Relaxed structures: Zr5TaGe4

In Zr5TaGe4, a fraction x of the Zr atoms was replaced by Nb. Every composition used one cell of 10 atoms with 5 of these sites, and the atoms and the lattice relaxed.

Zr3Nb2TaGe4 (P2/m), relaxed in PBEsol (VASP):
{"group": "P2/m", "cell": {"a": 6.956, "b": 3.611, "c": 6.971, "beta": 90.72}, "sites": [["Ge", "2m", 0.1349, 0, 0.6334], ["Ge", "2m", 0.3741, 0, 0.1283], ["Nb", "2n", 0.335, 0.5, 0.8289], ["Ta", "1g", 0.5, 0, 0.5], ["Zr", "1a", 0, 0, 0], ["Zr", "2n", 0.1777, 0.5, 0.3331]]}

Zr2Nb3TaGe4 (Pm), relaxed in PBEsol (VASP):
{"group": "Pm", "cell": {"a": 6.926, "b": 3.56, "c": 6.934, "beta": 90.41}, "sites": [["Ge", "1a", 0.1317, 0, 0.6342], ["Ge", "1a", 0.3742, 0, 0.1285], ["Ge", "1a", 0.6302, 0, 0.868], ["Ge", "1a", 0.8645, 0, 0.3706], ["Nb", "1b", 0.3365, 0.5, 0.8263], ["Nb", "1b", 0.6668, 0.5, 0.1697], ["Nb", "1b", 0.8222, 0.5, 0.6669], ["Ta", "1a", 0.5013, 0, 0.5019], ["Zr", "1a", 0.9989, 0, 0.9995], ["Zr", "1b", 0.1738, 0.5, 0.3344]]}

ZrNb4TaGe4 (P4/m), relaxed in PBEsol (VASP):
{"group": "P4/m", "cell": {"a": 6.903, "c": 3.507}, "sites": [["Ge", "4j", 0.133, 0.631, 0], ["Nb", "4k", 0.1721, 0.3361, 0.5], ["Ta", "1c", 0.5, 0.5, 0], ["Zr", "1a", 0, 0, 0]]}

Nb5TaGe4 (P4/m), relaxed in PBEsol (VASP):
{"group": "P4/m", "cell": {"a": 6.819, "c": 3.515}, "sites": [["Ge", "4j", 0.1321, 0.6343, 0], ["Nb", "1a", 0, 0, 0], ["Nb", "4k", 0.1697, 0.3338, 0.5], ["Ta", "1c", 0.5, 0.5, 0]]}
